Relaxed structures: Pbcm PbO(100) on P63/mmc WS2(0001)

2 cells of PbO(100) on 6 of WS2(0001), with [010] along [1-100]; the film is strained by +0.6% and −0.3% in the plane and +0.4% along its normal. The learned potential PET-MAD placed the film on the substrate, for up to three pairs of terminations. DFT then relaxed up to 6 Å on each side of the interface, with the rest of the substrate held and the rest of the film rigid, and the same atoms of each slab alone.

The interface (32 O, 32 Pb, 48 S and 24 W atoms), relaxed in r2SCAN+rVV10:
136
Lattice="0 5.4861 0 -9.5022 0 0 0 0 60.48" pbc="T T F"
S -7.917 0.913 7.471
S -4.75 0.913 7.471
S -1.582 0.913 7.471
S -9.501 3.656 7.471
S -6.334 3.656 7.471
S -3.166 3.656 7.471
W -6.335 1.827 9.032
W -3.168 1.827 9.032
W -0.001 1.827 9.032
W -7.919 4.57 9.032
W -4.752 4.57 9.032
W -1.584 4.57 9.032
S -7.918 0.914 10.595
S -4.751 0.914 10.595
S -1.584 0.914 10.595
S -6.335 3.657 10.595
S -3.167 3.657 10.595
S 0 3.657 10.595
S -6.335 1.829 13.647
S -3.167 1.829 13.647
S 0 1.829 13.647
S -7.918 4.572 13.647
S -4.751 4.572 13.647
S -1.584 4.572 13.647
W -7.918 0.914 15.209
W -4.751 0.914 15.209
W -1.584 0.914 15.209
W -6.335 3.657 15.209
W -3.167 3.657 15.209
W 0 3.657 15.209
S -6.335 1.829 16.771
S -3.167 1.829 16.771
S 0 1.829 16.771
S -7.918 4.572 16.771
S -4.751 4.572 16.771
S -1.584 4.572 16.771
S -7.918 0.914 19.857
S -4.751 0.914 19.857
S -1.584 0.914 19.857
S -6.335 3.657 19.857
S -3.167 3.657 19.857
S 0 3.657 19.857
W -6.335 1.829 21.419
W -3.167 1.829 21.419
W 0 1.829 21.419
W -7.918 4.572 21.419
W -4.751 4.572 21.419
W -1.584 4.572 21.419
S -7.918 0.914 22.98
S -4.751 0.914 22.98
S -1.584 0.914 22.98
S -6.335 3.657 22.98
S -3.167 3.657 22.98
S 0 3.657 22.98
S -9.498 1.832 26.065
S -6.331 1.824 26.068
S -3.167 1.829 26.066
S -7.914 4.573 26.064
S -4.749 4.569 26.065
S -1.582 4.576 26.062
W -7.917 0.913 27.631
W -4.748 0.908 27.631
W -1.581 0.919 27.626
W -9.5 3.663 27.626
W -6.333 3.653 27.628
W -3.164 3.658 27.629
S -6.331 1.821 29.196
S -3.164 1.829 29.195
S 0 1.838 29.191
S -7.915 4.569 29.193
S -4.751 4.561 29.193
S -1.579 4.582 29.188
Pb -9.066 0.514 32.488
Pb -4.322 0.531 32.485
Pb -1.942 3.136 32.487
Pb -6.695 3.156 32.487
O -1.931 0.947 33.039
O -6.688 0.964 33.043
O -9.059 2.706 33.042
O -4.312 2.719 33.043
O -6.687 3.708 34.643
O -1.934 3.701 34.639
O -9.06 5.444 34.643
O -4.311 5.45 34.637
Pb -6.695 0.405 35.2
Pb -1.943 0.398 35.197
Pb -9.069 3.262 35.199
Pb -4.32 3.269 35.199
Pb -9.071 0.534 38.395
Pb -4.32 0.534 38.395
Pb -6.695 3.158 38.395
Pb -1.944 3.158 38.395
O -6.695 0.968 38.961
O -1.944 0.968 38.961
O -9.071 2.724 38.96
O -4.32 2.724 38.96
O -6.695 3.711 40.559
O -1.944 3.711 40.559
O -9.07 5.467 40.559
O -4.319 5.467 40.559
Pb -6.695 0.415 41.125
Pb -1.944 0.415 41.125
Pb -9.071 3.277 41.125
Pb -4.32 3.277 41.125
Pb -9.071 0.534 44.334
Pb -4.32 0.534 44.334
Pb -6.695 3.158 44.334
Pb -1.944 3.158 44.334
O -6.695 0.968 44.9
O -1.944 0.968 44.9
O -9.071 2.724 44.9
O -4.32 2.724 44.9
O -6.695 3.711 46.498
O -1.944 3.711 46.498
O -9.07 5.467 46.498
O -4.319 5.467 46.498
Pb -6.695 0.415 47.064
Pb -1.944 0.415 47.064
Pb -9.071 3.277 47.064
Pb -4.32 3.277 47.064
Pb -9.06 0.522 50.278
Pb -4.309 0.522 50.278
Pb -6.684 3.143 50.275
Pb -1.933 3.143 50.275
O -6.691 0.958 50.837
O -1.94 0.958 50.837
O -9.064 2.709 50.835
O -4.313 2.709 50.835
O -6.687 3.698 52.433
O -1.936 3.698 52.433
O -9.064 5.453 52.434
O -4.313 5.453 52.434
Pb -6.688 0.399 52.993
Pb -1.937 0.399 52.993
Pb -9.063 3.263 52.992
Pb -4.312 3.263 52.992

The strained slab of Pbcm PbO(100) alone (32 O and 32 Pb atoms), relaxed in r2SCAN+rVV10:
64
Lattice="0 5.4861 0 -9.5022 0 0 0 0 33.6" pbc="T T F"
Pb -9.064 0.526 6.54
Pb -4.313 0.526 6.54
Pb -6.688 3.139 6.54
Pb -1.937 3.139 6.539
O -6.653 0.958 7.111
O -1.901 0.958 7.11
O -9.027 2.708 7.111
O -4.277 2.708 7.11
O -6.652 3.705 8.683
O -1.901 3.703 8.683
O -9.028 5.449 8.684
O -4.278 5.449 8.684
Pb -6.688 0.399 9.258
Pb -1.937 0.398 9.257
Pb -9.064 3.268 9.258
Pb -4.312 3.268 9.256
Pb -9.068 0.556 12.467
Pb -4.317 0.556 12.467
Pb -6.693 3.179 12.467
Pb -1.942 3.179 12.467
O -6.692 0.989 13.033
O -1.941 0.989 13.033
O -9.068 2.745 13.033
O -4.317 2.745 13.033
O -9.068 0.002 14.631
O -4.317 0.002 14.631
O -6.692 3.733 14.632
O -1.941 3.733 14.632
Pb -6.693 0.436 15.197
Pb -1.942 0.436 15.197
Pb -9.068 3.299 15.197
Pb -4.317 3.299 15.197
Pb -9.068 0.556 18.407
Pb -4.317 0.556 18.407
Pb -6.693 3.179 18.407
Pb -1.942 3.179 18.407
O -6.692 0.989 18.972
O -1.941 0.989 18.972
O -9.068 2.745 18.972
O -4.317 2.745 18.972
O -9.068 0.002 20.571
O -4.317 0.002 20.571
O -6.692 3.733 20.571
O -1.941 3.733 20.571
Pb -6.693 0.436 21.137
Pb -1.942 0.436 21.137
Pb -9.068 3.299 21.137
Pb -4.317 3.299 21.137
Pb -6.681 3.165 24.347
Pb -1.93 3.165 24.347
Pb -9.057 0.543 24.351
Pb -4.306 0.543 24.351
O -6.688 0.98 24.909
O -1.937 0.98 24.909
O -9.061 2.73 24.908
O -4.31 2.73 24.908
O -6.684 3.719 26.506
O -1.933 3.719 26.506
O -9.062 5.475 26.507
O -4.311 5.475 26.507
Pb -6.685 0.42 27.066
Pb -1.934 0.42 27.066
Pb -9.06 3.284 27.064
Pb -4.309 3.284 27.064
